Relaxed structures from a DFT study of Al on Ga's site next to Zn on Ga's site in InGaZnO4 (P2/m); Ga and Zn ordered in rows

They can include metastable forms, forms that only their symmetry keeps from distorting, and reference structures, such as a clean host or a free molecule. Many lattices were held, and may come from another functional. Learned potentials proposed many of the starting structures, and made any amorphous part.

A supercell with the defect (1 Al, 22 Ga, 24 In, 96 O and 25 Zn atoms, net moment 1 μB), relaxed in HSE06:
168
Lattice="-6.6269 -7.6318 8.5523 -6.6422 7.5823 -8.6074 -3.3892 -9.5682 -8.6349" pbc="T T T"
O -9.982 -1.936 -14.88
Ga -8.37 -2.927 -14.73
O -13.319 -5.791 -12.862
O -10.018 -0.078 -12.876
O -6.706 -5.781 -12.79
O -8.365 -2.941 -12.788
O -10.003 -5.78 -12.684
O -11.663 -2.929 -12.684
O -8.313 2.807 -12.712
In -11.68 -4.846 -11.685
In -8.36 -4.832 -11.666
In -10.011 -1.977 -11.701
In -6.694 -1.964 -11.69
In -8.343 0.892 -11.698
O -11.716 -6.767 -10.697
O -6.712 -3.879 -10.665
O -8.369 -1.016 -10.699
O -8.356 -6.737 -10.557
O -10.016 -3.88 -10.563
Zn -11.68 -6.748 -8.713
Zn -5.005 -6.728 -8.671
Zn -6.683 -3.869 -8.678
Zn -8.337 -1.011 -8.707
Ga -13.354 -9.609 -8.636
Ga -6.716 -9.587 -8.618
Ga -8.361 -6.735 -8.615
Ga -10.019 -3.882 -8.622
Ga -5.044 -0.999 -8.606
Ga -6.683 1.851 -8.618
O -6.742 -7.702 -8.412
O -8.406 -4.854 -8.423
O -10.049 -1.998 -8.436
O -6.715 3.728 -8.413
O -13.342 -7.758 -8.311
O -9.961 -7.656 -8.318
O -11.62 -4.805 -8.317
O -4.976 -4.797 -8.276
O -6.635 -1.928 -8.304
O -8.278 0.925 -8.314
O -6.738 -9.607 -6.465
O -8.383 -6.744 -6.458
O -10.029 -3.882 -6.464
O -11.676 -1.043 -6.476
O -8.336 4.693 -6.458
O -13.378 -9.681 -6.443
O -9.954 -9.555 -6.368
O -3.45 -3.837 -6.391
O -5.065 -1.002 -6.434
O -6.702 1.84 -6.441
O -15.143 -6.837 -6.259
O -11.575 -6.682 -6.334
O -4.964 -6.696 -6.27
O -13.225 -3.821 -6.336
O -6.622 -3.819 -6.339
O -8.263 -0.964 -6.341
O -9.902 1.888 -6.347
O -4.934 4.759 -6.307
Ga -8.341 -10.526 -6.17
Zn -13.256 -7.741 -6.157
Ga -9.978 -7.671 -6.159
Ga -11.624 -4.804 -6.161
Zn -11.66 -10.565 -6.086
Zn -5.042 -10.536 -6.061
Zn -6.692 -7.67 -6.063
Al -3.465 -7.711 -6.144
Zn -8.334 -4.807 -6.063
Ga -5.018 -4.804 -6.125
Zn -9.974 -1.95 -6.06
Ga -6.654 -1.936 -6.131
Ga -8.295 0.914 -6.144
Zn -3.361 -1.906 -6.035
Zn -5.001 0.929 -6.036
Zn -6.644 3.768 -6.034
O -8.352 -10.526 -4.228
O -13.301 -7.671 -4.161
O -9.992 -7.686 -4.218
O -11.638 -4.811 -4.217
O -5.027 -4.796 -4.185
O -13.295 -1.946 -4.212
O -6.662 -1.941 -4.189
O -8.3 0.907 -4.199
O -10.023 -13.365 -4.149
O -11.635 -10.535 -4.102
O -6.669 -7.66 -4.077
O -8.308 -4.794 -4.078
O -9.951 -1.936 -4.075
O -3.313 -1.9 -4.051
O -11.597 0.882 -4.121
O -4.963 0.943 -4.05
In -8.353 -12.435 -3.154
In -11.665 -12.451 -3.099
In -10.001 -9.586 -3.088
In -6.688 -9.574 -3.074
In -11.652 -6.726 -3.128
In -8.336 -6.715 -3.081
In -5.017 -6.704 -3.098
In -13.297 -3.868 -3.122
In -9.981 -3.855 -3.077
In -6.666 -3.844 -3.067
In -3.346 -3.831 -3.086
In -11.626 -0.997 -3.074
In -8.313 -0.989 -3.062
In -4.994 -0.977 -3.057
In -9.956 1.861 -3.124
In -6.64 1.874 -3.053
In -1.67 -0.958 -3.029
In -3.315 1.888 -3.036
O -11.667 -14.379 -2.101
O -8.353 -14.338 -2.12
O -6.724 -11.498 -2.091
O -8.362 -8.636 -2.083
O -10.014 -5.78 -2.095
O -3.366 -5.758 -2.094
O -11.661 -2.915 -2.089
O -5.015 -2.899 -2.068
O -6.668 -0.044 -2.058
O -9.99 -11.5 -1.972
O -11.668 -8.625 -2
O -5.006 -8.599 -1.972
O -13.308 -5.779 -2.012
O -6.665 -5.756 -1.958
O -8.314 -2.896 -1.951
O -1.678 -2.88 -1.944
O -9.966 -0.024 -1.945
O -3.323 -0.013 -1.924
Zn -8.337 -14.328 -0.181
Zn -10.012 -17.167 -0.118
Zn -6.692 -11.471 -0.108
Zn -8.334 -8.62 -0.097
Zn -9.986 -5.76 -0.111
Zn -3.338 -5.737 -0.105
Zn -11.632 -2.898 -0.102
Zn -4.989 -2.88 -0.086
Zn -6.643 -0.025 -0.071
Ga -10.006 -11.487 -0.029
Ga -5.018 -8.611 -0.025
Ga -6.673 -5.759 -0.022
Ga -8.327 -2.904 -0.008
Ga -1.678 -2.875 0.002
O -11.703 -6.751 0.146
O -10.063 -9.6 0.154
O -5.055 -6.725 0.179
O -6.708 -3.875 0.186
O -8.357 -1.023 0.189
O -1.709 -0.988 0.203
O -8.397 -12.403 0.297
O -6.618 -9.528 0.271
O -8.277 -6.677 0.281
O -9.93 -3.825 0.277
O -3.28 -3.802 0.298
O -11.577 -0.957 0.305
O -4.929 -0.942 0.308
O -9.957 -15.264 0.484
O -6.691 -5.774 2.139
O -8.348 -2.924 2.134
O -8.255 -8.572 2.235
O -9.909 -5.718 2.242
O -4.911 -2.839 2.261
Ga -8.295 -6.689 2.435
Ga -3.294 -3.811 2.448
Zn -8.338 -12.333 2.452
Ga -6.634 -9.528 2.451
Zn -4.977 -6.688 2.507
Ga -9.946 -3.838 2.453
Zn -6.634 -3.832 2.508
O -8.301 -6.695 4.38
In -6.624 -5.728 5.458
O -6.655 -7.616 6.535
